Relaxed structures from a DFT study of gaseous Rh(hfac)(C2H4)2; name: bis(ethylene)(hexafluoroacetylacetonato)rhodium

They can include metastable forms and fragments. An ion may have rearranged or come apart. Learned potentials proposed many of the starting structures.

The neutral form of Rh(hfac)(C2H4)2 (9 C, 6 F, 9 H, 2 O and 1 Rh atoms, singlet), relaxed in ωB97X-D3(BJ):
27
pbc="F F F"
Rh -0.246 -0.741 -0.751
F 2.635 1.302 3.303
C 2.543 0.291 2.424
F 2.466 -0.853 3.12
F 3.677 0.268 1.704
C 1.326 0.424 1.479
O 1.225 -0.545 0.686
C 0.511 1.558 1.594
C -0.604 1.78 0.774
C -1.431 3.07 0.986
F -2.704 2.758 1.275
F -1.425 3.807 -0.135
F -0.958 3.834 1.984
O -1.059 1.063 -0.153
H 0.755 2.299 2.351
C -2.113 -1.152 -1.642
C -1.3 -0.485 -2.56
H -2.305 -2.224 -1.742
H -2.854 -0.597 -1.058
H -1.398 0.597 -2.698
H -0.841 -1.022 -3.394
C 1.027 -2.132 -1.695
C 0.215 -2.798 -0.775
H 0.838 -2.215 -2.769
H 2.046 -1.84 -1.421
H 0.595 -3.032 0.225
H -0.623 -3.415 -1.113

The cation of Rh(hfac)(C2H4)2 (9 C, 6 F, 9 H, 2 O and 1 Rh atoms, charge +1, doublet), relaxed in ωB97X-D3(BJ):
27
pbc="F F F"
Rh -0.384 -0.499 0.799
F 3.936 0.819 -0.383
C 2.999 1.756 -0.565
F 3.272 2.431 -1.68
F 3.024 2.6 0.471
C 1.612 1.071 -0.631
O 1.316 0.489 0.459
C 0.86 1.136 -1.805
C -0.392 0.532 -1.928
C -1.162 0.622 -3.269
F -1.347 -0.612 -3.749
F -0.497 1.342 -4.173
F -2.354 1.188 -3.056
O -1.035 -0.129 -1.052
H 1.266 1.677 -2.657
C -1.935 -2.099 0.846
C -2.519 -0.93 1.273
H -1.629 -2.87 1.56
H -1.987 -2.393 -0.208
H -2.692 -0.741 2.337
H -3.041 -0.278 0.564
C 0.708 -1.421 2.511
C 0.113 -0.265 2.96
H 0.271 -2.401 2.724
H 1.742 -1.408 2.148
H -0.811 -0.297 3.544
H 0.667 0.68 2.96

The anion of Rh(hfac)(C2H4)2 (9 C, 6 F, 9 H, 2 O and 1 Rh atoms, charge -1, doublet), relaxed in ωB97X-D3(BJ):
27
pbc="F F F"
Rh 0.429 0.761 -0.626
F -3.069 0.802 2.576
C -2.997 -0.286 1.756
F -3.369 -1.35 2.513
F -3.997 -0.107 0.845
C -1.648 -0.442 1.114
O -1.32 0.61 0.389
C -0.903 -1.605 1.321
C 0.359 -1.852 0.775
C 1.066 -3.146 1.069
F 1.348 -3.862 -0.057
F 0.364 -3.981 1.876
F 2.273 -2.961 1.678
O 1.067 -1.065 -0.013
H -1.338 -2.376 1.955
C 1.851 0.546 -2.15
C 2.452 1.134 -1.027
H 1.631 1.144 -3.041
H 1.953 -0.531 -2.32
H 3.02 0.513 -0.326
H 2.708 2.199 -1.026
C 0.043 2.821 -0.621
C -0.558 2.233 -1.745
H 0.943 3.435 -0.729
H -0.555 3.015 0.276
H -1.621 1.971 -1.718
H -0.134 2.381 -2.744
